Relaxed crystal structures

MnFeH2 (P4/mmm), relaxed in PBEsol:
{"group": "P4/mmm", "cell": {"a": 2.568, "c": 3.649}, "sites": [["Mn", "1a", 0, 0, 0], ["Fe", "1d", 0.5, 0.5, 0.5], ["H", "1b", 0, 0, 0.5], ["H", "1c", 0.5, 0.5, 0]]}

MnFeB2 (Pmn21), relaxed in PBEsol:
{"group": "Pmn2_1", "cell": {"a": 2.955, "b": 5.311, "c": 4.029}, "sites": [["Mn", "2a", 0, 0.9287, 0.125], ["Fe", "2a", 0, 0.4257, 0.3795], ["B", "2a", 0, 0.7826, 0.6201], ["B", "2a", 0, 0.2872, 0.8833]]}

MnFeB2 (Pmmn), relaxed in PBEsol:
{"group": "Pmmn", "origin": 2, "cell": {"a": 2.879, "b": 2.934, "c": 7.464}, "sites": [["Mn", "2a", 0.25, 0.25, 0.8915], ["B", "2a", 0.25, 0.25, 0.1819], ["Fe", "2b", 0.25, 0.75, 0.6089], ["B", "2b", 0.25, 0.75, 0.3225]]}

MnFeB2 (I41md), relaxed in PBEsol:
{"group": "I4_1md", "cell": {"a": 2.911, "c": 15.001}, "sites": [["B", "4a", 0, 0, 0.0348], ["Mn", "4a", 0, 0, 0.1788], ["Fe", "4a", 0, 0, 0.5726], ["B", "4a", 0, 0, 0.7156]]}
